Relaxed crystal structures

Ti3Os2 (P4/mmm), relaxed in r2SCAN:
{"group": "P4/mmm", "cell": {"a": 3.085, "c": 15.897}, "sites": [["Ti", "1a", 0, 0, 0], ["Ti", "1d", 0.5, 0.5, 0.5], ["Ti", "2g", 0, 0, 0.1936], ["Ti", "2g", 0, 0, 0.386], ["Os", "2h", 0.5, 0.5, 0.0969], ["Os", "2h", 0.5, 0.5, 0.2917]]}

Ti3Ni2 (Pmmm), relaxed in r2SCAN:
{"group": "Pmmm", "cell": {"a": 2.912, "b": 5.902, "c": 16.399}, "sites": [["Ti", "1a", 0, 0, 0], ["Ti", "1e", 0, 0.5, 0], ["Ti", "2p", 0.5, 0.2363, 0.5], ["Ti", "4v", 0.5, 0.2437, 0.1198], ["Ti", "4v", 0.5, 0.2632, 0.3106], ["Ni", "2q", 0, 0, 0.2281], ["Ni", "2q", 0, 0, 0.3906], ["Ni", "2r", 0, 0.5, 0.2063], ["Ni", "2r", 0, 0.5, 0.4194]]}

TiNi (Cmmm), no spin, relaxed in r2SCAN:
{"group": "Cmmm", "cell": {"a": 6.264, "b": 5.94, "c": 2.865}, "sites": [["Ni", "4g", 0.2118, 0, 0], ["Ti", "4j", 0, 0.2658, 0.5]]}

Ti3B2 (P4/mbm), relaxed in PBEsol:
{"group": "P4/mbm", "cell": {"a": 6.005, "c": 3.178}, "sites": [["Ti", "2a", 0, 0, 0], ["Ti", "4h", 0.1793, 0.6793, 0.5], ["B", "4g", 0.3956, 0.8956, 0]]}

Ti3Co2 (P4/mmm), relaxed in r2SCAN:
{"group": "P4/mmm", "cell": {"a": 2.985, "c": 15.78}, "sites": [["Ti", "1a", 0, 0, 0], ["Ti", "1d", 0.5, 0.5, 0.5], ["Ti", "2g", 0, 0, 0.1894], ["Ti", "2g", 0, 0, 0.3792], ["Co", "2h", 0.5, 0.5, 0.0947], ["Co", "2h", 0.5, 0.5, 0.2829]]}

Ti3Co2 (P4/mmm), no spin, relaxed in r2SCAN:
{"group": "P4/mmm", "cell": {"a": 2.986, "c": 15.311}, "sites": [["Ti", "1a", 0, 0, 0], ["Ti", "1d", 0.5, 0.5, 0.5], ["Ti", "2g", 0, 0, 0.1884], ["Ti", "2g", 0, 0, 0.3784], ["Co", "2h", 0.5, 0.5, 0.0934], ["Co", "2h", 0.5, 0.5, 0.2788]]}

Ti3Ru2 (P4/mmm), relaxed in r2SCAN:
{"group": "P4/mmm", "cell": {"a": 3.066, "c": 15.89}, "sites": [["Ti", "1a", 0, 0, 0], ["Ti", "1d", 0.5, 0.5, 0.5], ["Ti", "2g", 0, 0, 0.1932], ["Ti", "2g", 0, 0, 0.3845], ["Ru", "2h", 0.5, 0.5, 0.0964], ["Ru", "2h", 0.5, 0.5, 0.2901]]}
